Relaxed structures from a DFT study of interstitial Cu in Al2O3 (R-3c)

They can include metastable forms, forms that only their symmetry keeps from distorting, and reference structures, such as a clean host or a free molecule. Many lattices were held, and may come from another functional. Learned potentials proposed many of the starting structures, and made any amorphous part.

A supercell with the defect (76 Al, 1 Cu and 114 O atoms, charge +3, net moment 2 μB), relaxed in HSE06:
191
Lattice="4.7596 10.9917 -4.3321 7.1393 -9.6178 -4.3321 -11.8989 -1.374 -4.3321" pbc="T T T"
Al 0.003 0.003 -11.072
Al 0.01 -2.743 -10.604
Al -2.368 1.384 -10.592
Al 2.374 1.38 -10.582
O -0.946 -4.105 -9.751
O 1.646 -2.862 -9.754
O -3.182 -2.782 -9.751
O -0.717 -1.262 -9.752
O 6.207 0.013 -9.777
O -3.103 5.381 -9.759
O -3.103 -5.353 -9.741
O 4.019 -1.256 -9.748
O -3.332 -0.011 -9.741
O 1.455 0.005 -9.744
O -0.735 1.252 -9.733
O 4.029 1.268 -9.743
O -3.115 2.854 -9.75
O 1.644 2.87 -9.745
O -0.936 4.1 -9.741
Al 7.139 -1.374 -9.088
Al -4.737 -5.591 -8.911
Al 0.019 -5.508 -8.91
Al 2.37 -1.375 -8.914
Al -2.308 -1.307 -8.911
Al -0.003 2.738 -8.892
Al -4.758 2.771 -8.91
Al 4.76 2.758 -8.913
Al -2.401 6.855 -8.883
Cu -4.76 -2.748 -8.664
Al -4.761 -8.267 -8.419
Al -2.286 -4.15 -8.417
Al 2.37 -4.125 -8.437
Al 0.021 0.011 -8.419
Al 4.736 0.011 -8.445
Al 9.54 0.015 -8.446
Al -4.782 0.095 -8.417
Al -2.384 4.113 -8.415
Al 2.379 4.112 -8.416
Al -4.768 8.249 -8.416
O -3.838 -9.615 -7.573
O -1.655 -8.352 -7.574
O -6.404 -8.35 -7.579
O 0.732 -6.753 -7.585
O -4.029 -6.729 -7.578
O -6.188 -5.484 -7.587
O -1.452 -5.506 -7.577
O 3.307 -5.485 -7.583
O 0.716 -4.233 -7.595
O 5.503 -4.213 -7.567
O -4 -4.131 -7.578
O -6.337 -2.714 -7.578
O -1.675 -2.616 -7.587
O 3.083 -2.635 -7.588
O 7.906 -2.639 -7.648
O -3.942 -1.399 -7.578
O 0.914 -1.371 -7.579
O 5.66 -1.404 -7.648
O 10.416 -1.372 -7.567
O -6.416 -0.143 -7.587
O -1.677 -0.124 -7.578
O 3.109 -0.118 -7.57
O 7.853 -0.077 -7.648
O -4.025 1.496 -7.576
O 0.727 1.483 -7.573
O 5.499 1.462 -7.567
O 10.242 1.489 -7.57
O -6.211 2.737 -7.595
O -1.458 2.742 -7.575
O 3.308 2.741 -7.583
O 8.075 2.77 -7.587
O -4.036 4.011 -7.585
O 0.726 4.004 -7.585
O 5.496 4 -7.583
O -6.423 5.606 -7.583
O -1.662 5.601 -7.58
O 3.111 5.602 -7.585
O -3.844 6.871 -7.585
O 0.932 6.857 -7.552
O -6.42 8.131 -7.584
O -1.667 8.13 -7.551
O -4.035 9.735 -7.585
Al 4.7 -2.753 -6.789
Al 9.554 -2.797 -6.789
Al 7.165 1.429 -6.789
Al -7.151 -6.88 -6.737
Al -2.371 -6.876 -6.725
Al 2.382 -6.862 -6.747
Al 0.015 -2.753 -6.737
Al -7.142 1.39 -6.737
Al -2.379 1.385 -6.725
Al 2.376 1.375 -6.74
Al -4.768 5.494 -6.747
Al -0.008 5.471 -6.744
Al 4.765 5.49 -6.747
Al -2.398 9.637 -6.743
Al 7.14 -1.374 -6.616
Al -4.76 -2.748 -6.38
Al 2.388 -9.593 -6.253
Al 0.004 -5.497 -6.256
Al 4.759 -5.507 -6.272
Al 2.365 -1.369 -6.26
Al -9.516 2.733 -6.26
Al -4.761 2.752 -6.256
Al 4.75 2.754 -6.272
Al -2.406 6.864 -6.253
Al 2.397 6.85 -6.253
Al 7.136 6.867 -6.256
Al -4.785 -5.55 -6.207
Al -2.32 -1.368 -6.207
Al -7.174 -1.325 -6.207
Al -0.003 2.74 -6.25
O 4.042 -9.723 -5.416
O 1.653 -8.126 -5.412
O 6.416 -8.132 -5.412
O -0.928 -6.863 -5.413
O 3.838 -6.864 -5.422
O -3.119 -5.584 -5.43
O 1.653 -5.605 -5.424
O 6.405 -5.618 -5.42
O -0.729 -4.004 -5.427
O 4.057 -3.998 -5.419
O -8.036 -2.751 -5.43
O 1.466 -2.751 -5.418
O 6.321 -2.723 -5.419
O -10.236 -1.484 -5.413
O -0.703 -1.487 -5.409
O 4.055 -1.506 -5.409
O 6.38 0.009 -5.419
O -7.881 0.135 -5.409
O -3.124 0.091 -5.43
O 1.663 0.111 -5.401
O -10.447 1.385 -5.401
O -5.687 1.371 -5.427
O -0.927 1.363 -5.414
O 3.831 1.384 -5.42
O -7.869 2.645 -5.418
O -3.112 2.628 -5.413
O 1.648 2.632 -5.412
O 6.408 2.608 -5.419
O -5.491 4.234 -5.424
O -0.733 4.229 -5.411
O 4.035 4.23 -5.422
O -3.308 5.495 -5.412
O 1.458 5.483 -5.416
O 6.218 5.493 -5.424
O -0.735 6.743 -5.445
O 4.035 6.753 -5.412
O 1.667 8.358 -5.445
O 6.419 8.357 -5.413
O 3.843 9.617 -5.411
O -5.473 -4.044 -5.349
O -3.28 -2.718 -5.349
O -5.526 -1.482 -5.349
Al 4.764 -8.235 -4.582
Al -2.356 -4.133 -4.551
Al 2.359 -4.132 -4.578
Al -9.527 0.007 -4.559
Al -4.763 0.026 -4.551
Al 0.01 0.003 -4.56
Al 4.666 0.029 -4.579
Al -2.389 4.117 -4.581
Al 2.386 4.114 -4.582
Al 4.768 8.238 -4.581
Al 2.382 -6.86 -4.105
Al 4.688 -2.814 -4.085
Al 0.01 -2.747 -4.082
Al -7.145 1.382 -4.082
Al -2.371 1.379 -4.084
Al 2.36 1.387 -4.087
Al 0.003 5.47 -4.113
Al 4.767 5.489 -4.105
Al -4.76 -2.748 -3.908
O 3.115 -5.374 -3.263
O 0.924 -4.127 -3.253
O -1.451 0.001 -3.253
O -4.027 1.267 -3.253
O -1.648 2.868 -3.251
O 3.121 5.361 -3.256
O -1.64 -2.865 -3.248
O 3.096 -2.86 -3.245
O 0.734 -1.26 -3.243
O -4.025 -1.247 -3.219
O -6.218 0.013 -3.248
O 3.326 -0.016 -3.245
O 0.732 1.261 -3.241
O 3.11 2.851 -3.247
O 0.927 4.125 -3.238
Al -2.354 -1.368 -2.411
Al 2.37 -1.379 -2.392
Al 0.001 2.744 -2.408
Al 0.008 0.002 -1.918
